Relaxed surfaces of Ag3AuCu8O6 (C2/m)

Miller indices refer to the conventional cell with roughly a = 6.9 Å, b = 5.8 Å, c = 13.4 Å, beta = 103.1°. A slab's termination, or an adsorbate's site, needn't be the most stable one. Unless it was free, the lattice is the bulk crystal's, which may come from another functional.

A (20-3) slab (12 Ag, 4 Au, 32 Cu and 24 O atoms), relaxed in r2SCAN+U:
72
Lattice="5.8028 0 0 2.9014 14.9857 0 0 0 25.1008" pbc="T T F"
O 5.803 9.692 7.126
O 5.803 0.025 7.179
O 2.901 4.84 7.254
Au 5.803 11.523 7.925
Ag 2.901 11.726 7.931
Cu 5.803 1.622 8.042
Cu 2.901 6.475 8.042
Cu 4.382 8.934 7.977
Cu 7.223 8.934 7.977
Cu 4.321 14.215 7.973
Cu 7.285 14.215 7.973
Ag 2.901 1.638 8.098
Cu 1.475 4.083 8.076
Cu 4.328 4.083 8.076
Ag 5.803 6.505 8.123
O 5.803 13.4 8.706
O 5.803 3.286 8.832
O 2.901 8.173 8.753
O 2.901 11.419 10.181
O 2.901 1.661 10.361
O 5.803 6.566 10.387
Ag 2.901 8.226 10.944
Ag 5.803 13.277 10.925
Ag 5.803 3.301 11.031
Cu 4.362 10.679 11.026
Cu 7.243 10.679 11.026
Au 2.901 13.237 11.075
Cu 1.468 0.865 11.181
Cu 4.334 0.865 11.181
Cu 2.901 3.306 11.177
Cu 1.442 5.771 11.199
Cu 4.361 5.771 11.199
Cu 5.803 8.235 11.153
O 5.803 9.927 11.878
O 5.803 0.071 11.964
O 2.901 4.962 11.973
O 2.901 8.299 13.128
O 5.803 13.191 13.137
O 5.803 3.334 13.223
Cu 5.803 5.027 13.948
Cu 4.361 7.49 13.902
Cu 7.245 7.49 13.902
Cu 2.901 9.956 13.924
Cu 4.334 12.396 13.92
Cu 7.271 12.396 13.92
Au 2.901 0.024 14.026
Cu 1.441 2.582 14.075
Cu 4.362 2.582 14.075
Ag 5.803 9.96 14.069
Ag 2.901 5.035 14.157
Ag 2.901 14.97 14.176
O 5.803 6.696 14.714
O 2.901 11.6 14.739
O 2.901 1.843 14.92
O 2.901 5.088 16.348
O 5.803 9.975 16.269
O 2.901 14.847 16.395
Ag 5.803 6.757 16.977
Cu 4.328 9.178 17.025
Cu 7.278 9.178 17.025
Ag 2.901 11.624 17.003
Cu 1.421 4.328 17.124
Cu 4.382 4.328 17.124
Cu 2.901 6.786 17.059
Cu 5.803 11.639 17.059
Cu 4.383 14.032 17.127
Cu 7.222 14.032 17.127
Ag 2.901 1.536 17.17
Au 5.803 1.738 17.176
O 2.901 8.421 17.847
O 5.803 13.236 17.922
O 5.803 3.57 17.975

A (10-1) slab (12 Ag, 4 Au, 32 Cu and 24 O atoms), relaxed in r2SCAN+U with the first 28 atoms held:
72
Lattice="5.8028 0 0 0 13.5965 0 0 0 27.7892" pbc="T T F"
O 0 9.289 11.645
Ag 0 5.943 11.673
Cu 2.901 5.945 11.667
O 0 2.646 11.789
Cu 1.451 8.328 12.241
Cu 4.352 8.328 12.241
O 2.901 0.413 12.694
O 2.901 7.367 12.838
Cu 0 10.71 12.815
Ag 2.901 10.713 12.809
Cu 1.434 13.091 13.333
Cu 4.369 13.091 13.333
O 0 5.534 13.814
Ag 0 2.04 13.895
Au 2.901 2.04 13.895
O 0 12.142 13.975
Cu 1.434 4.584 14.456
Cu 4.369 4.584 14.456
Cu 0 6.965 14.974
Ag 2.901 6.963 14.98
O 2.901 10.309 14.952
O 2.901 3.666 15.096
Cu 1.451 9.348 15.548
Cu 4.352 9.348 15.548
O 0 1.433 16.001
O 0 8.387 16.145
Ag 0 11.733 16.116
Cu 2.901 11.73 16.122
O 0 3.802 6.865
Cu 1.433 2.878 7.474
Cu 4.369 2.878 7.474
Ag 0 0.761 7.916
O 2.901 2.004 8.086
O 2.901 8.119 8.114
Cu 0 5.051 8.19
Ag 2.901 5.004 8.291
Au 2.901 13.462 8.449
Cu 1.467 7.262 8.824
Cu 4.336 7.262 8.824
Cu 2.901 9.435 9.373
Ag 0 9.491 9.417
O 0 6.367 9.486
O 0 12.8 9.581
Cu 1.515 11.839 9.955
Cu 4.287 11.839 9.955
O 2.901 4.517 10.52
Ag 2.901 1.432 10.649
O 2.901 10.809 10.59
Au 0 0.888 10.769
Cu 1.457 3.604 11.186
Cu 4.346 3.604 11.186
Cu 1.457 0.498 16.622
Cu 4.346 0.498 16.622
O 2.901 6.546 17.133
Ag 2.901 3.025 17.197
Au 0 3.092 17.225
O 2.901 13.158 17.233
Cu 1.413 5.646 17.742
Cu 4.39 5.646 17.742
O 0 11.112 18.226
Cu 2.901 7.967 18.314
O 0 4.713 18.412
Ag 0 7.927 18.38
Cu 1.483 10.232 18.861
Cu 4.32 10.232 18.861
O 2.901 2.402 19.188
Cu 0 12.656 19.227
Ag 2.901 12.605 19.444
O 2.901 9.326 19.531
Cu 1.467 1.382 19.571
Cu 4.336 1.382 19.571
O 0 0.546 20.237
